Relaxed surfaces of GeSi3C4 (Pmn21)

Miller indices refer to the conventional cell with roughly a = 6.2 Å, b = 5.4 Å, c = 5.1 Å. A slab's termination, or an adsorbate's site, needn't be the most stable one. Unless it was free, the lattice is the bulk crystal's, which may come from another functional.

A (010) slab (16 C, 4 Ge and 12 Si atoms), relaxed in r2SCAN+rVV10:
32
Lattice="5.1093 0 0 0 6.2134 0 0 0 22.8986" pbc="T T F"
C 3.197 0 7.079
Ge 5.008 0 7.127
C 3.275 3.107 7.102
Si 4.998 3.107 7.253
Si 2.6 1.565 7.803
Si 2.6 4.648 7.803
C 0.711 1.593 7.853
C 0.711 4.621 7.853
C 3.2 1.507 9.639
C 3.2 4.706 9.639
Si 5.084 1.548 9.665
Si 5.084 4.665 9.665
C 0.653 0 10.477
Si 2.548 0 10.524
C 0.557 3.107 10.554
Ge 2.545 3.107 10.551
C 3.112 0 12.345
Ge 5.1 0 12.348
C 3.208 3.107 12.422
Si 5.103 3.107 12.374
Si 2.53 1.559 13.234
Si 2.53 4.655 13.234
C 0.645 1.6 13.26
C 0.645 4.614 13.26
C 3.266 1.514 15.046
C 3.266 4.699 15.046
Si 0.046 1.542 15.096
Si 0.046 4.672 15.096
Si 2.443 0 15.646
C 0.72 0 15.797
C 0.642 3.107 15.819
Ge 2.454 3.107 15.771

A (100) slab (16 C, 4 Ge and 12 Si atoms), relaxed in r2SCAN+rVV10 with the first 16 atoms held:
32
Lattice="5.1093 0 0 0 5.3805 0 0 0 24.8226" pbc="T T F"
C 3.12 0.881 10.057
Ge 5.106 0.892 10.057
C 0.662 4.417 10.057
Si 2.556 4.462 10.057
Si 2.555 1.801 11.609
Si 0.001 3.579 11.611
C 3.216 3.561 11.561
C 0.662 1.82 11.659
Si 0.001 0.918 13.163
C 3.216 0.963 13.163
C 0.565 4.499 13.163
Ge 2.551 4.489 13.163
C 0.662 1.82 14.668
Si 2.555 1.801 14.718
Si 0.001 3.579 14.716
C 3.216 3.561 14.766
C 3.295 0.933 7.002
C 0.658 4.527 7.006
Ge 2.482 4.626 7.106
Si 5.027 0.76 7.156
C 0.693 1.846 8.426
Si 2.577 1.801 8.462
C 3.246 3.543 8.531
Si 0.021 3.582 8.46
Ge 0.014 0.882 16.318
C 3.15 0.862 16.286
C 0.688 4.434 16.285
Si 2.579 4.459 16.322
Si 2.471 1.966 17.612
Si 5.034 3.396 17.612
C 0.745 1.837 17.845
C 3.297 3.539 17.758

A (110) slab (24 C, 6 Ge and 18 Si atoms), relaxed in r2SCAN+rVV10:
48
Lattice="5.1093 0 0 0 8.2193 0 0 0 25.4169" pbc="T T F"
C 0.656 1.734 7.011
Ge 2.473 1.645 7.113
C 3.294 8.197 7.334
Si 5.024 0.177 7.469
C 0.714 4.66 8.076
Si 0.039 2.98 8.232
Si 2.442 4.627 8.226
C 3.258 2.988 8.289
C 0.683 7.555 8.922
Si 2.565 7.602 8.917
Si 0.02 5.845 9.272
C 3.244 5.898 9.266
Si 2.537 2.332 10
C 0.647 2.397 9.97
C 3.112 0.56 10.322
Ge 5.1 0.585 10.339
C 0.557 5.302 11.034
Ge 2.537 5.294 11.041
C 3.21 3.468 11.344
Si 5.108 3.519 11.327
Si 2.548 0.004 12.037
C 0.656 8.194 12.087
C 3.211 6.504 12.431
Si 5.104 6.471 12.395
C 0.656 2.889 12.986
Si 2.55 2.922 13.022
C 3.211 1.199 13.33
Si 5.103 1.17 13.38
C 0.656 5.925 14.073
Si 2.554 5.874 14.09
C 3.112 4.091 14.382
Ge 5.092 4.099 14.376
C 0.558 0.614 15.095
Ge 2.545 0.589 15.078
C 3.201 6.996 15.447
Si 5.092 7.061 15.416
Si 2.574 3.548 16.145
C 0.689 3.495 16.151
Si 0.01 1.791 16.5
C 3.237 1.838 16.495
C 0.704 6.405 17.128
Si 4.997 4.766 17.191
Si 2.594 6.413 17.185
C 3.269 4.733 17.341
Si 2.469 0.996 17.947
C 0.739 1.196 18.083
Ge 5.027 7.748 18.304
C 3.211 7.659 18.405
